Relaxed surfaces of WO3 (P-3c1)

Miller indices refer to the conventional cell with roughly a = 10.2 Å, c = 7.7 Å. A slab's termination, or an adsorbate's site, needn't be the most stable one. Unless it was free, the lattice is the bulk crystal's, which may come from another functional.

A (10-10) slab with H2O added as an adsorbate (2 H, 37 O and 12 W atoms), relaxed in r2SCAN with the first 16 atoms held:
51
Lattice="7.7515 0 0 0 10.1036 0 0 0 23.574" pbc="T T F"
O 0.073 2.871 6.047
O 3.95 7.24 6.048
O 3.843 4.956 7.527
O 7.716 5.154 7.529
W 0.198 3.301 7.674
W 4.073 6.809 7.675
O 5.773 3.184 7.9
O 2.006 3.252 7.908
O 1.897 6.923 7.9
O 5.881 6.86 7.912
W 4.035 3.198 8.311
W 0.159 6.911 8.311
O 7.725 1.504 8.449
O 3.844 8.607 8.449
O 3.77 1.387 8.473
O 7.65 8.723 8.472
O 5.709 0.126 9.698
W 7.49 0.237 9.734
W 3.616 9.881 9.705
O 1.834 9.995 9.719
O 0.022 3.856 9.885
O 3.894 6.264 9.887
O 4.045 3.686 9.976
O 0.168 6.439 9.981
O 3.672 1.389 11.092
O 7.53 8.774 11.146
O 7.711 1.237 11.176
O 3.877 8.921 11.168
W 0.248 4.834 11.338
W 4.123 5.295 11.347
O 2.027 4.958 11.357
O 5.901 5.164 11.356
O 0.011 3.58 12.619
O 3.95 3.691 12.598
O 0.071 6.447 12.571
O 3.887 6.563 12.614
W 3.69 1.879 12.754
W 7.541 8.239 12.818
O 1.879 8.367 12.996
O 5.716 1.842 13.157
O 1.956 1.892 13.178
O 5.791 8.246 13.194
W 3.651 8.381 13.344
W 7.524 1.786 13.388
O 3.897 0.126 13.548
O 7.741 10.05 13.539
O 7.653 2.216 15.022
O 0.139 7.765 15.029
O 3.614 7.94 14.991
H 1.079 7.665 15.242
H 7.555 8.469 15.599

A (10-10) slab with H2O added as an adsorbate (2 H, 37 O and 12 W atoms), relaxed in r2SCAN with the first 16 atoms held:
51
Lattice="7.7515 0 0 0 10.1036 0 0 0 23.574" pbc="T T F"
O 0.073 2.871 6.047
O 3.95 7.24 6.048
O 3.843 4.956 7.527
O 7.716 5.154 7.529
W 0.198 3.301 7.674
W 4.073 6.809 7.675
O 5.773 3.184 7.9
O 2.006 3.252 7.908
O 1.897 6.923 7.9
O 5.881 6.86 7.912
W 4.035 3.198 8.311
W 0.159 6.911 8.311
O 7.725 1.504 8.449
O 3.844 8.607 8.449
O 3.77 1.387 8.473
O 7.65 8.723 8.472
O 5.707 0.142 9.678
W 7.485 0.236 9.733
W 3.619 9.882 9.703
O 1.836 9.979 9.739
O 0.023 3.86 9.886
O 3.896 6.262 9.885
O 4.047 3.685 9.975
O 0.169 6.443 9.982
O 3.674 1.388 11.093
O 7.707 1.234 11.176
O 7.458 8.773 11.15
O 3.922 8.925 11.161
W 0.25 4.837 11.34
W 4.124 5.296 11.347
O 2.029 4.961 11.357
O 5.902 5.165 11.357
O 0.013 3.58 12.619
O 3.949 3.692 12.597
O 0.071 6.448 12.575
O 3.885 6.566 12.608
W 3.691 1.879 12.754
W 7.518 8.238 12.822
O 1.881 8.403 12.865
O 5.716 1.847 13.16
O 1.957 1.89 13.178
O 5.783 8.228 13.252
W 3.619 8.389 13.318
W 7.524 1.786 13.387
O 3.902 0.125 13.547
O 7.738 10.05 13.533
O 7.657 2.21 15.022
O 0.313 7.795 14.989
O 3.454 7.934 14.958
H 1.267 7.63 15.094
H 0.121 8.564 15.54

A (10-10) slab with NH3 added as an adsorbate (3 H, 1 N, 36 O and 12 W atoms), relaxed in r2SCAN with the first 16 atoms held:
52
Lattice="7.7515 0 0 0 10.1036 0 0 0 23.574" pbc="T T F"
O 0.073 2.871 6.047
O 3.95 7.24 6.048
O 3.843 4.956 7.527
O 7.716 5.154 7.529
W 0.198 3.301 7.674
W 4.073 6.809 7.675
O 5.773 3.184 7.9
O 2.006 3.252 7.908
O 1.897 6.923 7.9
O 5.881 6.86 7.912
W 4.035 3.198 8.311
W 0.159 6.911 8.311
O 7.725 1.504 8.449
O 3.844 8.607 8.449
O 3.77 1.387 8.473
O 7.65 8.723 8.472
O 5.71 0.125 9.708
W 7.491 0.238 9.744
W 3.616 9.884 9.701
O 1.837 10.008 9.711
O 0.02 3.855 9.883
O 3.894 6.268 9.885
O 4.045 3.689 9.975
O 0.167 6.441 9.984
O 3.671 1.396 11.091
O 7.569 8.795 11.143
O 7.706 1.255 11.178
O 3.864 8.926 11.173
W 0.247 4.838 11.331
W 4.12 5.3 11.345
O 2.025 4.962 11.355
O 5.898 5.167 11.356
O 0.008 3.59 12.619
O 3.949 3.7 12.603
O 0.062 6.447 12.575
O 3.882 6.568 12.61
W 3.688 1.887 12.751
W 7.541 8.241 12.826
O 1.881 8.369 13.026
O 1.955 1.902 13.18
O 5.712 1.853 13.161
O 5.786 8.256 13.158
W 3.654 8.393 13.341
W 7.52 1.794 13.386
O 3.899 0.136 13.545
O 7.744 10.064 13.535
O 7.651 2.236 15.019
O 3.683 7.944 14.988
N 0.078 7.731 15.052
H 7.326 6.884 15.298
H 1.063 7.591 15.264
H 7.486 8.482 15.64

A (10-10) slab with NH3 added as an adsorbate (3 H, 1 N, 36 O and 12 W atoms), relaxed in r2SCAN with the first 16 atoms held:
52
Lattice="7.7515 0 0 0 10.1036 0 0 0 23.574" pbc="T T F"
O 0.073 2.871 6.047
O 3.95 7.24 6.048
O 3.843 4.956 7.527
O 7.716 5.154 7.529
W 0.198 3.301 7.674
W 4.073 6.809 7.675
O 5.773 3.184 7.9
O 2.006 3.252 7.908
O 1.897 6.923 7.9
O 5.881 6.86 7.912
W 4.035 3.198 8.311
W 0.159 6.911 8.311
O 7.725 1.504 8.449
O 3.844 8.607 8.449
O 3.77 1.387 8.473
O 7.65 8.723 8.472
O 1.84 10.095 9.599
W 3.595 9.897 9.681
O 5.718 0.052 9.791
W 7.505 0.245 9.786
O 0.011 3.847 9.876
O 3.908 6.281 9.867
O 4.058 3.697 9.973
O 0.146 6.451 9.99
O 3.677 1.409 11.086
O 7.682 1.328 11.173
O 0.15 8.888 11.173
O 3.653 8.938 11.184
W 0.252 4.842 11.303
O 2.027 4.984 11.31
W 4.127 5.317 11.33
O 5.909 5.191 11.364
O 0.039 3.628 12.624
O 3.927 3.738 12.584
O 0.104 6.478 12.566
O 3.865 6.584 12.585
W 3.694 1.927 12.738
O 5.8 8.353 12.682
W 7.661 8.24 12.869
O 1.973 1.903 13.191
O 5.703 1.927 13.168
W 4.032 8.44 13.269
W 7.513 1.835 13.391
O 1.997 8.325 13.395
O 7.718 0.013 13.509
O 3.968 0.17 13.527
H 1.83 8.14 14.335
N 7.499 7.897 14.828
O 4.228 7.988 14.896
O 7.66 2.272 15.023
H 7.39 6.97 15.219
H 7.331 8.606 15.529

A (10-10) slab with NH3 added as an adsorbate (3 H, 1 N, 36 O and 12 W atoms), relaxed in r2SCAN with the first 16 atoms held:
52
Lattice="7.7515 0 0 0 10.1036 0 0 0 23.574" pbc="T T F"
O 0.073 2.871 6.047
O 3.95 7.24 6.048
O 3.843 4.956 7.527
O 7.716 5.154 7.529
W 0.198 3.301 7.674
W 4.073 6.809 7.675
O 5.773 3.184 7.9
O 2.006 3.252 7.908
O 1.897 6.923 7.9
O 5.881 6.86 7.912
W 4.035 3.198 8.311
W 0.159 6.911 8.311
O 7.725 1.504 8.449
O 3.844 8.607 8.449
O 3.77 1.387 8.473
O 7.65 8.723 8.472
O 5.71 0.128 9.698
W 7.49 0.238 9.743
W 3.618 9.883 9.702
O 1.839 10.001 9.718
O 0.016 3.856 9.884
O 3.888 6.266 9.884
O 4.043 3.686 9.976
O 0.163 6.443 9.984
O 3.672 1.393 11.092
O 7.549 8.795 11.144
O 7.702 1.253 11.177
O 3.883 8.926 11.169
W 0.241 4.838 11.332
W 4.114 5.299 11.344
O 2.02 4.962 11.355
O 5.893 5.167 11.353
O 0.002 3.59 12.62
O 3.944 3.698 12.603
O 0.057 6.447 12.577
O 3.876 6.566 12.609
W 3.683 1.885 12.752
W 7.529 8.24 12.826
O 1.877 8.38 12.98
O 1.949 1.899 13.176
O 5.708 1.853 13.162
O 5.777 8.245 13.176
W 3.639 8.393 13.334
W 7.516 1.792 13.385
O 3.893 0.135 13.549
O 7.733 10.061 13.533
O 7.65 2.229 15.019
N 0.133 7.761 15.046
O 3.623 7.94 14.98
H 1.13 7.724 15.245
H 7.481 6.866 15.302
H 7.475 8.476 15.638

A (10-10) slab (36 O and 12 W atoms), relaxed in r2SCAN with the first 16 atoms held:
48
Lattice="7.7515 0 0 0 10.1036 0 0 0 23.574" pbc="T T F"
O 0.073 2.871 6.047
O 3.95 7.24 6.048
O 3.843 4.956 7.527
O 7.716 5.154 7.529
W 0.198 3.301 7.674
W 4.073 6.809 7.675
O 5.773 3.184 7.9
O 2.006 3.252 7.908
O 1.897 6.923 7.9
O 5.881 6.86 7.912
W 4.035 3.198 8.311
W 0.159 6.911 8.311
O 7.725 1.504 8.449
O 3.844 8.607 8.449
O 3.77 1.387 8.473
O 7.65 8.723 8.472
O 5.707 0.109 9.699
W 7.487 0.236 9.715
W 3.611 9.874 9.716
O 1.831 10.002 9.706
O 0.031 3.853 9.896
O 3.901 6.257 9.896
O 4.047 3.682 9.976
O 0.173 6.428 9.977
O 3.694 1.376 11.096
O 7.567 8.734 11.095
O 7.709 1.205 11.176
O 3.838 8.905 11.176
W 0.252 4.822 11.356
O 2.033 4.949 11.375
O 5.909 5.16 11.365
W 4.129 5.288 11.357
O 0.013 3.555 12.623
O 3.971 3.671 12.599
O 0.088 6.44 12.599
O 3.897 6.554 12.624
W 3.705 1.86 12.762
W 7.58 8.251 12.761
O 5.734 1.805 13.166
O 1.967 1.877 13.172
O 5.842 8.241 13.173
O 1.859 8.3 13.161
W 7.542 1.758 13.398
W 3.667 8.353 13.398
O 3.895 0.102 13.546
O 0.025 10.009 13.542
O 7.667 2.187 15.026
O 3.79 7.921 15.024
